Relaxed structures from a DFT study of an O vacancy near the interface of amorphous HfO2 on amorphous InGaZn4O7

They can include metastable forms and reference structures, such as a clean host or a free molecule. Learned potentials proposed many of the starting structures, and made any amorphous part.

A periodic cell (Ga11Hf40In11O156Zn44), relaxed in r2SCAN:
262
Lattice="11 0 0 0 11 0 0 0 26.5684" pbc="T T T"
O 4.387 8.61 0.144
O 10.947 7.105 0.55
O 2.949 6.47 0.667
In 1.455 2.501 0.851
O 6.774 8.958 0.91
O 9.713 9.482 0.874
Zn 7.336 7.095 1.105
Zn 0.151 10.77 1.054
O 6.171 5.536 1.318
Zn 5.898 1.786 1.429
O 1.282 4.465 1.481
Zn 2.856 8.355 1.453
O 1.859 9.954 1.484
O 5.169 10.969 1.526
In 7.988 10.501 1.583
O 10.848 1.556 2.033
Zn 4.42 6.001 1.969
Zn 3.324 0.049 2.149
Zn 10.158 7.91 2.173
O 7.789 1.427 2.323
O 2.616 1.845 2.48
Zn 5.536 9.126 2.493
O 5.395 3.229 2.589
O 8.896 4.11 2.678
Zn 6.921 4.355 2.695
Ga 9.29 2.345 2.783
O 8.417 7.238 2.781
O 4.24 7.788 2.876
Zn 1.461 5.16 3.227
O 3.443 5.406 3.611
O 7.043 9.938 3.579
Zn 0.978 1.822 3.721
In 3.726 3.199 3.738
O 0.104 6.494 3.65
O 10.247 9.162 3.909
O 3.981 10.57 4.009
In 9.043 5.693 4.122
Zn 5.785 0.223 4.371
O 1.71 3.508 4.449
Zn 8.2 8.661 4.438
O 9.946 1.863 4.524
O 7.089 4.864 4.625
Ga 3.619 7.036 4.594
O 2.182 8.336 4.561
Zn 10.125 10.923 4.726
Ga 0.394 7.944 4.763
O 5.022 2.043 5.029
O 1.254 0.28 5.094
Ga 2.725 10.016 5.158
Zn 6.357 3.346 5.464
O 8.275 7.181 5.669
O 5.044 7.361 5.711
Zn 1.042 4.669 5.928
O 10.046 4.945 5.865
Zn 9.551 3.056 6.109
Zn 6.528 6.128 6.091
O 8.898 10.38 6.126
O 2.369 6.075 6.27
O 6.007 10.833 6.38
Ga 1.165 1.335 6.645
O 0.086 7.923 6.57
O 7.759 2.402 6.741
Zn 5.364 8.973 6.725
Zn 4.663 1.282 6.759
Ga 7.686 0.484 6.946
O 0.446 2.98 6.937
O 5.344 4.485 6.872
O 3.282 9.474 6.87
In 9.472 6.56 7.326
O 2.841 1.118 7.39
Zn 10.205 9.549 7.387
Zn 3.708 5.287 7.47
Zn 1.978 7.641 7.547
O 0.099 0.287 7.726
O 7.637 5.492 7.946
O 6.358 8.326 8.317
In 6.582 3.621 8.4
Ga 2.647 10.436 8.448
O 5.216 2 8.5
Zn 0.626 3.858 8.736
O 10.69 5.554 8.738
O 7.69 0.254 8.767
O 3.486 6.886 8.838
O 9.402 8.365 8.758
O 1.445 9.065 8.836
O 2.594 4.131 8.881
Zn 3.298 2.336 9.181
Zn 4.648 8.341 9.41
Ga 0.229 0.909 9.469
O 4.196 10.233 9.547
Zn 5.744 0.504 9.582
In 6.76 6.411 9.582
O 2.043 0.748 9.822
In 7.703 9.318 9.794
O 10.693 2.582 9.86
O 5.329 4.876 10.008
In 10.947 8.922 10.338
O 7.356 3.123 10.398
In 3.271 5.493 10.43
O 10.1 10.852 10.405
Zn 8.22 1.346 10.458
Ga 10.292 5.881 10.479
O 6.075 7.941 10.806
O 8.437 6.08 10.882
O 4.028 2.102 11.037
O 0.55 7.086 11.092
O 6.837 10.974 11.116
Zn 5.562 3.354 11.338
O 8.913 8.85 11.5
In 3.338 10.967 11.495
Zn 8.426 4.223 11.684
O 10.431 4.527 11.744
Zn 10.704 2.581 11.846
O 1.587 9.792 11.918
O 2.273 4.605 12.098
O 3.724 6.796 12.115
Zn 2.125 7.965 12.175
Zn 9.316 10.632 12.244
O 9.002 1.603 12.307
Zn 2.706 2.712 12.314
Zn 8.313 7.347 12.533
Ga 5.191 7.871 12.488
O 4.574 9.566 12.454
O 1.082 1.771 12.946
Zn 6.16 10.805 12.931
Zn 0.562 5.484 13.071
O 5.191 4.001 13.162
O 4.367 0.835 13.386
O 6.55 7.043 13.422
O 8.203 4.098 13.6
Zn 3.525 5.137 13.586
Zn 0.995 10.83 13.669
O 1.397 7.168 13.774
Ga 7.914 2.181 13.875
O 9.573 6.652 13.86
O 10.178 9.977 13.85
Zn 6.526 5.092 13.991
O 3.049 3.016 14.321
Zn 10.725 8.14 14.314
O 7.056 9.694 14.285
O 10.997 4.279 14.641
Hf 4.916 2.304 14.723
Zn 4.133 10.259 14.677
O 4.499 8.241 14.775
O 2.215 9.795 14.882
Hf 1.19 2.694 14.983
O 9.218 1.551 15.156
Hf 9.296 5.226 15.311
Hf 8.7 10.398 15.334
O 3.085 5.745 15.403
Hf 2.574 7.729 15.42
Hf 6.481 7.866 15.534
O 0.911 0.885 15.59
O 7.274 5.93 15.623
O 5.127 3.85 16.037
O 4.821 0.78 16.058
O 0.632 8.02 16.136
O 8.438 8.391 16.057
O 8.207 3.816 16.289
O 7.543 0.461 16.609
O 10.2 10.046 16.602
O 1.911 3.308 16.776
Hf 1.27 10.287 16.848
O 5.359 6.579 17.022
O 5.86 9.12 17.027
Hf 3.413 4.678 17.142
O 9.822 6.062 17.085
Hf 8.751 2.087 17.191
O 2.879 8.79 17.193
Hf 6.623 4.745 17.395
Hf 10.035 8.072 17.41
Hf 5.853 0.089 17.715
O 10.295 3.547 18.04
O 1.928 0.696 18.061
Hf 4.456 7.95 18.197
O 10.14 1.059 18.311
O 7.241 2.832 18.326
O 2.966 6.254 18.32
Hf 0.916 2.314 18.514
O 4.901 4.275 18.514
O 0.29 9.392 18.628
O 7.704 5.838 18.75
O 8.727 8.66 18.903
O 4.712 9.887 18.99
O 7.461 0.247 19.069
O 5.078 1.493 19.23
O 2.322 3.811 19.208
Hf 9.596 5.129 19.174
O 0.284 6.827 19.336
Hf 9.35 10.604 19.565
O 5.623 7.416 19.833
Hf 4.187 3.23 20.098
Hf 1.837 5.671 20.104
Hf 7.21 1.985 20.32
Hf 7.655 7.677 20.294
O 8.664 3.636 20.355
Hf 1.05 8.764 20.353
O 0.635 1.994 20.51
O 2.739 7.572 20.63
O 2.38 10.307 20.562
Hf 4.343 10.97 20.583
O 10.953 4.663 20.737
O 8.985 1.117 20.852
O 8.982 6.398 20.943
O 10.871 10.336 21.048
O 5.899 3.415 21.112
O 3.321 1.67 21.198
O 3.576 5.002 21.199
O 8.352 9.503 21.288
O 6.149 0.521 21.454
Hf 10.012 2.742 21.561
Hf 4.683 7.367 21.672
Hf 1.571 0.707 21.845
O 4.696 9.434 21.906
O 10.954 7.984 22.057
O 6.7 7.977 22.16
O 1.401 5.933 22.319
Hf 10.215 5.892 22.477
O 7.858 2.534 22.665
O 5.741 5.875 22.651
Hf 6.585 10.031 22.72
Hf 9.877 9.859 22.842
O 10.833 1.149 22.944
O 1.734 3.256 22.965
Hf 6.54 4.059 22.978
O 1.633 9.726 23.015
O 10.299 3.936 23.201
Hf 2.958 4.679 23.152
O 8.271 5.476 23.447
O 3.563 7.266 23.368
Hf 1.537 7.713 23.454
O 4.621 3.472 23.636
O 8.275 10.877 23.562
O 2.349 0.993 23.795
O 8.832 8.253 23.779
Hf 7.101 7.067 24.096
O 5.718 0.584 24.243
Hf 0.537 2.463 24.486
O 10.959 6.716 24.473
O 6.048 8.88 24.51
Hf 7.755 1.498 24.656
O 10.77 9.668 24.739
Hf 4.054 1.878 24.86
Zn 9.134 4.133 24.898
O 2.461 5.661 24.875
O 7.176 3.565 24.977
Hf 1.832 10.425 25.013
O 9.541 2.088 25.107
O 5.591 6.107 25.262
O 2.142 8.404 25.283
Hf 3.903 7.155 25.48
O 2.39 2.903 25.597
Hf 9.846 8.088 25.639
O 10.978 4.1 25.741
O 3.656 0.019 25.774
O 8.183 6.991 25.911
O 0.805 0.873 26.06
Hf 5.555 10.177 26.064
O 7.283 0.384 26.321
Zn 5.901 4.391 26.267
O 5.101 2.596 26.386
Hf 1.089 5.631 26.41

A periodic cell (Ga11Hf40In11O156Zn44, charge +1, net moment 1 μB), relaxed in r2SCAN:
262
Lattice="11 0 0 0 11 0 0 0 26.5684" pbc="T T T"
O 4.389 8.619 0.146
O 10.956 7.106 0.544
O 2.962 6.466 0.665
In 1.478 2.497 0.854
O 6.779 8.955 0.912
O 9.73 9.48 0.874
Zn 7.34 7.096 1.098
Zn 0.175 10.763 1.056
O 6.192 5.532 1.318
Zn 5.918 1.788 1.416
O 1.3 4.46 1.481
Zn 2.866 8.348 1.458
O 1.868 9.943 1.526
O 5.193 10.975 1.506
In 7.998 10.499 1.566
O 10.871 1.547 2.033
Zn 4.437 5.988 1.962
Zn 3.35 0.049 2.126
Zn 10.179 7.906 2.166
O 7.802 1.419 2.313
O 2.642 1.835 2.473
Zn 5.536 9.144 2.499
O 5.403 3.233 2.564
O 8.918 4.092 2.656
Zn 6.938 4.34 2.695
Ga 9.309 2.328 2.775
O 8.44 7.218 2.771
O 4.259 7.777 2.874
Zn 1.494 5.147 3.228
O 3.471 5.392 3.611
O 0.132 6.487 3.637
O 7.077 9.929 3.579
Zn 1.001 1.786 3.715
In 3.755 3.183 3.736
O 10.254 9.149 3.931
O 4.05 10.548 3.966
In 9.076 5.661 4.098
Zn 5.843 0.224 4.383
O 1.734 3.477 4.438
Zn 8.197 8.592 4.378
O 9.947 1.831 4.522
O 7.133 4.825 4.628
Ga 3.662 7.025 4.585
O 2.219 8.323 4.611
Ga 0.424 7.933 4.75
Zn 10.092 10.903 4.739
O 5.07 2.027 5.017
O 1.296 0.268 5.092
Ga 2.784 10.024 5.122
Zn 6.409 3.317 5.5
O 8.292 7.158 5.657
O 5.082 7.352 5.712
O 10.067 4.907 5.846
Zn 1.062 4.612 5.914
Zn 9.563 3.019 6.113
Zn 6.55 6.099 6.087
O 2.398 6.009 6.245
O 8.939 10.388 6.223
O 6.079 10.842 6.409
Ga 1.188 1.316 6.641
O 0.101 7.857 6.557
Zn 4.694 1.275 6.745
Zn 5.418 8.978 6.7
O 7.799 2.384 6.803
O 3.442 9.593 6.815
O 0.441 2.945 6.939
O 5.387 4.473 6.859
Ga 7.723 0.496 7.022
In 9.487 6.49 7.285
Zn 10.289 9.492 7.341
O 2.868 1.171 7.399
Zn 3.728 5.214 7.466
Zn 1.989 7.483 7.517
O 0.159 0.224 7.73
O 7.659 5.518 7.986
O 6.397 8.318 8.33
Ga 2.742 10.457 8.387
O 5.249 1.983 8.483
In 6.554 3.65 8.464
Zn 0.648 3.863 8.728
O 10.758 5.594 8.727
O 1.633 8.99 8.701
O 2.606 4.095 8.828
O 3.494 6.802 8.829
O 9.583 8.319 8.823
O 7.687 0.214 8.896
Zn 3.32 2.322 9.162
Zn 4.585 8.298 9.387
Zn 5.746 0.452 9.541
Ga 0.236 0.879 9.458
In 6.676 6.41 9.603
In 7.858 9.214 9.605
O 4.24 10.205 9.551
O 2.03 0.634 9.804
O 10.687 2.549 9.806
O 5.368 4.821 9.984
In 0.294 8.991 10.233
O 7.438 3.196 10.39
In 3.378 5.369 10.439
Ga 10.221 6.013 10.404
O 10.154 10.717 10.395
Zn 8.216 1.416 10.514
O 5.854 7.864 10.829
O 8.402 6.285 10.886
O 3.921 2.08 11.015
O 0.338 7.217 11.239
O 6.474 0.735 11.338
Zn 5.745 2.659 11.504
In 3.41 10.972 11.498
Zn 8.347 4.369 11.646
O 10.337 4.608 11.634
Zn 10.78 2.717 11.743
O 8.163 9.255 11.674
O 1.653 9.753 11.894
O 2.209 4.522 11.954
O 3.598 6.745 12.169
Zn 9.484 10.649 12.231
O 9.142 1.609 12.285
Zn 2.051 7.925 12.263
Zn 2.637 2.65 12.371
O 4.711 9.624 12.548
Zn 8.173 7.47 12.561
Ga 5.063 7.795 12.559
Zn 6.586 10.292 12.598
O 0.923 1.827 12.998
Zn 0.15 5.633 13.079
O 5.516 3.35 13.32
O 3.686 0.903 13.449
O 6.442 6.874 13.4
O 8.235 4.128 13.574
Zn 2.845 5.275 13.638
Zn 1.109 10.863 13.697
O 9.491 6.747 13.846
O 1.383 7.037 13.83
O 10.192 9.952 13.86
Ga 8.453 2.287 13.95
Zn 6.423 4.932 13.963
O 2.76 3.265 14.346
O 7.092 9.491 14.288
Zn 10.77 8.135 14.4
Zn 4.126 10.233 14.534
Hf 4.492 2.338 14.744
O 10.887 4.432 14.65
O 4.494 8.169 14.741
O 2.196 9.637 14.827
Hf 0.85 2.659 15.013
O 9.737 1.932 15.294
Hf 9.198 5.304 15.386
Hf 8.709 10.192 15.362
O 3.018 5.747 15.504
Hf 2.583 7.721 15.521
Hf 6.428 7.8 15.526
O 1.14 0.794 15.555
O 7.169 5.865 15.597
O 4.834 0.691 15.948
O 4.951 3.797 16.1
O 8.469 8.296 16.098
O 0.643 7.931 16.2
O 8.155 3.804 16.276
O 7.627 0.569 16.359
O 10.251 9.993 16.592
O 1.732 3.291 16.773
Hf 1.321 10.298 16.893
O 5.344 6.627 17.031
O 5.919 9.14 16.995
Hf 3.284 4.635 17.188
O 9.775 6.039 17.168
O 2.9 8.84 17.228
Hf 8.76 2.108 17.269
Hf 6.55 4.743 17.412
Hf 10.112 8.031 17.522
Hf 5.891 0.111 17.604
O 1.963 0.721 18.094
O 10.22 3.526 18.127
Hf 4.478 7.974 18.222
O 10.213 1.032 18.268
O 2.944 6.293 18.329
O 7.242 2.933 18.354
Hf 0.903 2.319 18.528
O 4.849 4.327 18.534
O 0.299 9.44 18.672
O 7.632 5.844 18.755
O 7.573 0.393 18.859
O 8.713 8.708 18.892
O 4.771 9.947 18.924
O 5.109 1.529 19.185
O 2.305 3.849 19.171
Hf 9.513 5.125 19.215
O 0.27 6.9 19.31
Hf 9.387 10.623 19.554
O 5.618 7.464 19.845
Hf 4.183 3.26 20.103
Hf 1.818 5.709 20.101
Hf 7.197 2.023 20.303
Hf 7.649 7.731 20.303
O 8.616 3.681 20.428
Hf 1.068 8.803 20.398
Hf 4.356 0.004 20.527
O 0.633 2.03 20.533
O 2.397 10.338 20.55
O 2.742 7.592 20.643
O 10.93 4.707 20.737
O 8.982 1.155 20.803
O 8.97 6.443 20.934
O 5.888 3.432 21.115
O 10.878 10.376 21.064
O 3.332 1.69 21.175
O 3.545 5.002 21.191
O 8.354 9.543 21.261
O 6.181 0.518 21.377
Hf 10.004 2.757 21.581
Hf 4.681 7.409 21.689
Hf 1.583 0.735 21.846
O 4.694 9.477 21.878
O 10.949 8.003 22.062
O 6.701 8.019 22.166
O 1.396 5.951 22.318
Hf 10.201 5.916 22.481
O 5.742 5.902 22.635
O 7.843 2.533 22.671
Hf 6.569 10.071 22.72
O 10.832 1.167 22.948
Hf 9.877 9.878 22.851
O 1.726 3.257 22.962
Hf 6.547 4.085 22.976
O 1.644 9.728 22.995
Hf 2.945 4.685 23.148
O 10.293 3.957 23.209
O 8.266 5.498 23.431
O 3.563 7.293 23.373
Hf 1.532 7.719 23.466
O 4.623 3.496 23.632
O 8.275 10.896 23.55
O 2.364 1.001 23.783
O 8.834 8.272 23.776
Hf 7.101 7.09 24.095
O 5.721 0.592 24.206
Hf 0.536 2.473 24.497
O 10.95 6.723 24.468
O 6.036 8.891 24.503
Hf 7.756 1.517 24.654
O 10.782 9.675 24.73
Hf 4.062 1.894 24.85
Zn 9.139 4.151 24.909
O 2.454 5.681 24.865
O 7.19 3.591 24.971
Hf 1.844 10.434 24.997
O 9.543 2.095 25.11
O 5.597 6.117 25.257
O 2.143 8.418 25.289
Hf 3.909 7.164 25.48
O 2.398 2.913 25.593
Hf 9.852 8.096 25.638
O 10.981 4.107 25.744
O 3.664 0.032 25.767
O 8.19 7 25.903
O 0.82 0.873 26.057
Hf 5.556 10.181 26.062
O 7.288 0.379 26.303
Zn 5.914 4.401 26.266
O 5.129 2.595 26.365
Hf 1.099 5.629 26.417

A periodic cell (Ga11Hf40In11O156Zn44, charge +2), relaxed in r2SCAN:
262
Lattice="11 0 0 0 11 0 0 0 26.5684" pbc="T T T"
O 4.417 8.62 0.063
O 2.966 6.472 0.616
O 10.952 7.133 0.562
In 1.471 2.563 0.832
O 6.778 8.992 0.901
O 9.713 9.51 0.902
Zn 0.122 10.83 1.032
Zn 7.319 7.128 1.109
O 6.165 5.561 1.309
Zn 2.861 8.392 1.333
O 1.882 10.009 1.284
O 5.176 0.004 1.497
Zn 5.871 1.831 1.45
O 1.299 4.518 1.473
In 7.98 10.543 1.577
Zn 4.391 5.976 1.932
O 10.831 1.609 2.006
Zn 3.315 0.085 2.082
Zn 10.143 7.924 2.192
O 7.761 1.472 2.293
O 2.6 1.869 2.464
Zn 5.535 9.195 2.468
O 5.336 3.282 2.593
O 8.852 4.142 2.691
Zn 6.881 4.381 2.711
Ga 9.266 2.381 2.761
O 8.392 7.264 2.797
O 4.245 7.83 2.771
Zn 1.437 5.19 3.238
O 3.416 5.468 3.627
O 7.031 9.978 3.585
Zn 0.95 1.845 3.692
O 0.063 6.489 3.683
In 3.685 3.226 3.758
O 10.245 9.157 3.932
O 3.961 10.55 3.942
In 8.99 5.709 4.14
Zn 5.741 0.231 4.386
Zn 8.16 8.657 4.419
O 9.911 1.87 4.501
O 1.672 3.526 4.451
Ga 3.694 7.152 4.455
O 7.024 4.884 4.648
O 2.179 8.321 4.579
Zn 10.093 10.935 4.682
Ga 0.384 7.929 4.792
O 4.976 2.05 5.047
O 1.249 0.301 5.054
Ga 2.711 10.033 5.123
Zn 6.303 3.362 5.488
O 8.205 7.199 5.694
O 5.006 7.394 5.704
Zn 0.927 4.629 5.941
O 9.944 4.925 5.889
Zn 9.476 3.03 6.093
Zn 6.465 6.138 6.121
O 8.875 10.444 6.114
O 5.965 10.845 6.399
O 2.181 5.967 6.486
Ga 1.153 1.332 6.611
O 0.02 7.912 6.589
Zn 4.635 1.304 6.793
O 7.69 2.422 6.767
Zn 5.317 8.986 6.763
O 3.296 9.559 6.834
Ga 7.638 0.509 6.938
O 5.295 4.482 6.926
O 0.356 2.926 6.95
In 9.386 6.539 7.341
Zn 10.115 9.536 7.322
O 2.812 1.169 7.407
Zn 3.638 5.235 7.488
O 0.216 0.159 7.711
Zn 1.83 7.503 7.652
O 7.545 5.534 8.054
O 6.297 8.313 8.394
Ga 2.588 10.43 8.375
In 6.539 3.643 8.457
O 5.168 2.007 8.577
Zn 0.59 3.85 8.722
O 10.641 5.547 8.74
O 9.358 8.371 8.742
O 7.669 0.25 8.752
O 3.494 6.83 8.887
O 1.519 8.985 8.9
O 2.545 4.069 9.026
Zn 3.284 2.295 9.245
Ga 0.19 0.884 9.411
Zn 4.564 8.334 9.444
O 4.15 10.231 9.537
Zn 5.735 0.488 9.604
In 6.645 6.457 9.705
O 2.001 0.754 9.815
O 10.591 2.539 9.793
In 7.677 9.317 9.798
O 5.311 4.842 10.161
In 10.902 8.881 10.263
Zn 8.257 1.315 10.419
O 7.32 3.062 10.444
O 10.084 10.825 10.373
In 3.267 5.494 10.482
Ga 10.239 5.868 10.476
O 8.387 6.083 10.914
O 5.93 8.066 10.935
O 0.498 7.065 11.083
O 6.877 10.941 11.093
O 4.059 1.908 11.239
In 3.217 10.863 11.378
Zn 5.56 3.272 11.454
O 8.916 8.818 11.492
Zn 8.401 4.211 11.62
O 10.411 4.486 11.71
Zn 10.733 2.551 11.756
O 1.53 9.739 11.924
O 2.296 4.61 12.182
O 3.696 6.914 12.158
Zn 1.985 7.894 12.184
Zn 9.399 10.561 12.243
O 9.071 1.529 12.298
Zn 2.646 2.717 12.277
Zn 8.314 7.35 12.564
Ga 5.107 8.056 12.681
O 4.566 9.984 12.776
O 1.043 1.712 12.885
Zn 6.408 10.79 12.942
Zn 0.498 5.41 13.103
O 5.128 4.051 13.252
O 6.555 7.066 13.428
O 8.18 4.056 13.549
Zn 3.568 5.301 13.547
O 6.516 1.641 13.713
Zn 0.998 10.752 13.68
O 1.362 7.082 13.81
Ga 8.291 2.227 13.867
Zn 6.545 5.138 13.936
O 9.575 6.562 13.864
O 10.181 9.902 13.89
O 3.119 2.499 14.225
O 7.153 9.603 14.287
Zn 10.691 8.056 14.38
O 10.98 4.138 14.61
O 4.521 8.139 14.659
Hf 4.985 2.392 14.814
Hf 1.224 2.565 14.948
O 2.235 9.712 14.861
Zn 4.171 10.132 14.857
O 9.312 1.477 15.188
Hf 9.315 5.141 15.33
O 3.095 5.67 15.398
Hf 2.556 7.653 15.436
Hf 8.751 10.312 15.399
Hf 6.562 7.817 15.537
O 0.909 0.782 15.56
O 7.308 5.866 15.61
O 4.773 0.675 15.92
O 5.139 3.82 16.111
O 8.479 8.317 16.104
O 8.173 3.696 16.215
O 0.66 7.947 16.168
O 7.494 0.492 16.502
O 1.956 3.246 16.697
O 10.233 9.96 16.677
O 5.843 9.147 16.941
Hf 1.306 10.235 16.873
O 5.414 6.605 16.999
O 9.828 5.986 17.052
O 2.95 8.802 17.135
Hf 3.39 4.669 17.197
Hf 8.722 2.036 17.275
Hf 6.665 4.769 17.425
Hf 10.122 7.972 17.515
Hf 5.855 0.105 17.675
O 1.968 0.677 18.033
O 10.288 3.504 18.032
Hf 4.502 7.957 18.182
O 10.204 1.019 18.283
O 2.963 6.308 18.274
O 7.289 2.947 18.38
Hf 0.937 2.293 18.483
O 4.925 4.347 18.523
O 7.748 5.887 18.736
O 0.419 9.315 18.659
O 7.549 0.39 18.948
O 8.765 8.692 18.905
O 4.779 9.897 18.972
O 5.079 1.517 19.149
O 2.348 3.858 19.104
Hf 9.63 5.114 19.174
O 0.2 6.726 19.193
Hf 9.378 10.62 19.588
O 5.648 7.43 19.817
Hf 4.211 3.261 20.09
Hf 1.815 5.688 20.088
Hf 7.689 7.69 20.291
Hf 7.261 2.052 20.365
O 8.704 3.68 20.408
Hf 1.137 8.867 20.437
O 0.696 2.012 20.474
Hf 4.397 0.015 20.56
O 2.745 7.572 20.619
O 2.436 10.377 20.602
O 0.006 4.662 20.719
O 9.034 1.17 20.832
O 9.009 6.414 20.944
O 5.909 3.463 21.094
O 10.899 10.394 21.052
O 3.389 1.713 21.2
O 3.516 4.951 21.19
O 8.374 9.547 21.265
O 6.206 0.544 21.393
Hf 10.098 2.78 21.555
Hf 4.714 7.412 21.671
Hf 1.624 0.789 21.892
O 4.746 9.475 21.872
O 10.99 7.997 22.04
O 6.74 8.002 22.143
O 1.401 5.934 22.314
Hf 10.199 5.934 22.512
O 7.812 2.548 22.643
O 5.746 5.909 22.606
Hf 6.642 10.053 22.688
O 10.844 1.171 22.94
O 1.675 3.161 22.871
Hf 9.943 9.892 22.871
Hf 6.528 4.098 22.988
O 1.592 9.74 23.026
Hf 2.883 4.606 23.128
O 10.296 3.975 23.201
O 3.593 7.365 23.357
O 8.272 5.503 23.454
Hf 1.559 7.709 23.466
O 8.316 10.905 23.538
O 4.603 3.496 23.613
O 2.387 0.98 23.822
O 8.887 8.266 23.76
Hf 7.133 7.11 24.096
O 5.738 0.625 24.213
Hf 0.513 2.469 24.508
O 10.961 6.74 24.482
O 6.114 8.93 24.473
Hf 7.754 1.517 24.633
O 2.443 5.701 24.802
O 10.768 9.731 24.788
Hf 4.078 1.898 24.861
Zn 9.133 4.156 24.908
O 7.18 3.584 24.967
O 9.54 2.116 25.102
Hf 1.854 10.433 25.071
O 5.625 6.115 25.224
O 2.129 8.4 25.298
Hf 3.931 7.146 25.435
O 2.394 2.969 25.538
O 10.982 4.128 25.741
Hf 9.859 8.129 25.662
O 3.691 0.053 25.779
O 8.187 7.048 25.915
Hf 5.586 10.202 26.036
O 0.82 0.934 26.053
O 7.312 0.39 26.287
Zn 5.924 4.413 26.268
O 5.104 2.63 26.39
Hf 1.094 5.672 26.388
